Relaxed crystal structures

Cu3Sb2 (I4/mmm), relaxed in r2SCAN+rVV10:
{"group": "I4/mmm", "cell": {"a": 3.957, "c": 43.833}, "sites": [["Cu", "4c", 0, 0.5, 0], ["Cu", "4e", 0, 0, 0.0357], ["Cu", "4e", 0, 0, 0.1774], ["Cu", "4e", 0, 0, 0.3978], ["Cu", "8g", 0, 0.5, 0.1383], ["Sb", "4e", 0, 0, 0.096], ["Sb", "4e", 0, 0, 0.2374], ["Sb", "4e", 0, 0, 0.3202], ["Sb", "4e", 0, 0, 0.4575]]}

Cu3Sb2 (Pnma), relaxed in r2SCAN+rVV10:
{"group": "Pnma", "cell": {"a": 8.141, "b": 5.168, "c": 8.211}, "sites": [["Cu", "8d", 0.1862, -0.0007, 0.1501], ["Cu", "4c", 0.8363, 0.25, 0.1239], ["Sb", "4c", 0.5134, 0.25, 0.096], ["Sb", "4c", 0.606, 0.25, 0.6304]]}

Cu3Sb2 (P3), relaxed in r2SCAN+rVV10:
{"group": "P3", "cell": {"a": 4.344, "c": 92.856}, "sites": [["Cu", "3d", 0.3341, 0.0068, 0], ["Cu", "3d", 0.6675, 0.001, 0.0222], ["Cu", "1a", 0, 0, 0.0445], ["Cu", "1b", "1/3", "2/3", 0.0444], ["Cu", "1c", "2/3", "1/3", 0.0445], ["Cu", "3d", 0.3334, -0.0001, 0.0667], ["Cu", "3d", 0.6669, 0.0001, 0.0889], ["Cu", "1a", 0, 0, 0.1111], ["Cu", "1b", "1/3", "2/3", 0.1111], ["Cu", "1c", "2/3", "1/3", 0.1111], ["Cu", "3d", 0.3335, 0.0001, 0.1333], ["Cu", "3d", 0.6668, -0.0001, 0.1555], ["Cu", "1a", 0, 0, 0.1778], ["Cu", "1b", "1/3", "2/3", 0.1777], ["Cu", "1c", "2/3", "1/3", 0.1777], ["Cu", "3d", 0.3336, 0.0002, 0.1999], ["Cu", "3d", 0.6668, -0.0001, 0.2222], ["Cu", "1a", 0, 0, 0.2444], ["Cu", "1b", "1/3", "2/3", 0.2444], ["Cu", "1c", "2/3", "1/3", 0.2443], ["Cu", "3d", 0.3336, 0.0003, 0.2666], ["Cu", "3d", 0.6667, -0.0004, 0.2888], ["Cu", "1a", 0, 0, 0.311], ["Cu", "1b", "1/3", "2/3", 0.3111], ["Cu", "1c", "2/3", "1/3", 0.311], ["Cu", "3d", 0.3394, 0.0009, 0.3333], ["Sb", "1a", 0, 0, 0.3562], ["Sb", "1b", "1/3", "2/3", 0.376], ["Sb", "1c", "2/3", "1/3", 0.3937], ["Sb", "1a", 0, 0, 0.4156], ["Sb", "1b", "1/3", "2/3", 0.4324], ["Sb", "1c", "2/3", "1/3", 0.4557], ["Sb", "1a", 0, 0, 0.4722], ["Sb", "1b", "1/3", "2/3", 0.4961], ["Sb", "1c", "2/3", "1/3", 0.5124], ["Sb", "1a", 0, 0, 0.5366], ["Sb", "1b", "1/3", "2/3", 0.5529], ["Sb", "1c", "2/3", "1/3", 0.5772], ["Sb", "1a", 0, 0, 0.5934], ["Sb", "1b", "1/3", "2/3", 0.6178], ["Sb", "1c", "2/3", "1/3", 0.634], ["Sb", "1a", 0, 0, 0.6584], ["Sb", "1b", "1/3", "2/3", 0.6746], ["Sb", "1c", "2/3", "1/3", 0.699], ["Sb", "1a", 0, 0, 0.7152], ["Sb", "1b", "1/3", "2/3", 0.7395], ["Sb", "1c", "2/3", "1/3", 0.7558], ["Sb", "1a", 0, 0, 0.7801], ["Sb", "1b", "1/3", "2/3", 0.7963], ["Sb", "1c", "2/3", "1/3", 0.8206], ["Sb", "1a", 0, 0, 0.8369], ["Sb", "1b", "1/3", "2/3", 0.8608], ["Sb", "1c", "2/3", "1/3", 0.8773], ["Sb", "1a", 0, 0, 0.9007], ["Sb", "1b", "1/3", "2/3", 0.9175], ["Sb", "1c", "2/3", "1/3", 0.9395], ["Sb", "1a", 0, 0, 0.9571], ["Sb", "1b", "1/3", "2/3", 0.9771]]}

Cu3Sb2 (P3), no spin, relaxed in r2SCAN+rVV10:
{"group": "P3", "cell": {"a": 4.329, "c": 23.278}, "sites": [["Cu", "3d", 0.3343, 0.0031, 0], ["Cu", "3d", 0.6669, 0.0007, 0.0887], ["Cu", "1a", 0, 0, 0.1765], ["Cu", "1b", "1/3", "2/3", 0.1775], ["Cu", "1c", "2/3", "1/3", 0.1776], ["Cu", "3d", 0.3361, 0.0012, 0.2659], ["Sb", "1a", 0, 0, 0.3621], ["Sb", "1b", "1/3", "2/3", 0.4322], ["Sb", "1c", "2/3", "1/3", 0.5195], ["Sb", "1a", 0, 0, 0.5891], ["Sb", "1b", "1/3", "2/3", 0.6769], ["Sb", "1c", "2/3", "1/3", 0.7465], ["Sb", "1a", 0, 0, 0.8337], ["Sb", "1b", "1/3", "2/3", 0.9039]]}

Cu13Sb10 (P-3), no spin, relaxed in r2SCAN+rVV10:
{"group": "P-3", "cell": {"a": 4.329, "c": 28.326}, "sites": [["Cu", "1a", 0, 0, 0], ["Cu", "2d", "1/3", "2/3", 0.0001], ["Cu", "6g", 0.3311, 0.0004, 0.0724], ["Cu", "2d", "1/3", "2/3", 0.1449], ["Cu", "2d", "2/3", "1/3", 0.1452], ["Sb", "2c", 0, 0, 0.1762], ["Sb", "2d", "1/3", "2/3", 0.2716], ["Sb", "2d", "2/3", "1/3", 0.3256], ["Sb", "2c", 0, 0, 0.4063], ["Sb", "2d", "1/3", "2/3", 0.4599]]}

Cu3Sb2 (P-3), relaxed in r2SCAN+rVV10:
{"group": "P-3", "cell": {"a": 4.318, "c": 28.768}, "sites": [["Cu", "1a", 0, 0, 0], ["Cu", "2d", "1/3", "2/3", 0.0004], ["Cu", "6g", 0.3338, 0.0028, 0.0718], ["Cu", "2d", "1/3", "2/3", 0.1416], ["Cu", "2d", "2/3", "1/3", 0.1449], ["Cu", "2d", "2/3", "1/3", 0.2317], ["Sb", "2c", 0, 0, 0.1819], ["Sb", "2d", "1/3", "2/3", 0.2757], ["Sb", "2d", "2/3", "1/3", 0.3336], ["Sb", "2c", 0, 0, 0.4083], ["Sb", "2d", "1/3", "2/3", 0.4628]]}

Cu3Sb2 (P4/nmm), relaxed in r2SCAN+rVV10:
{"group": "P4/nmm", "origin": 1, "cell": {"a": 3.863, "c": 12.026}, "sites": [["Cu", "4f", 0, 0, 0.258], ["Cu", "2c", 0, 0.5, 0.8788], ["Sb", "2c", 0, 0.5, 0.1003], ["Sb", "2c", 0, 0.5, 0.5958]]}

Cu3Sb2 (Pnma), relaxed in r2SCAN+rVV10:
{"group": "Pnma", "cell": {"a": 12.187, "b": 4.053, "c": 7.099}, "sites": [["Cu", "4c", 0.053, 0.25, 0.0696], ["Cu", "4c", 0.1381, 0.25, 0.4038], ["Cu", "4c", 0.3458, 0.25, 0.4207], ["Sb", "4c", 0.2662, 0.25, 0.0789], ["Sb", "4c", 0.4992, 0.25, 0.7896]]}

Cu3Sb2 (Pnma), relaxed in PBEsol:
{"group": "Pnma", "cell": {"a": 12.14, "b": 4.031, "c": 7.096}, "sites": [["Cu", "4c", 0.0528, 0.25, 0.0693], ["Cu", "4c", 0.1386, 0.25, 0.4], ["Cu", "4c", 0.3462, 0.25, 0.4201], ["Sb", "4c", 0.2669, 0.25, 0.0785], ["Sb", "4c", 0.5016, 0.25, 0.7918]]}
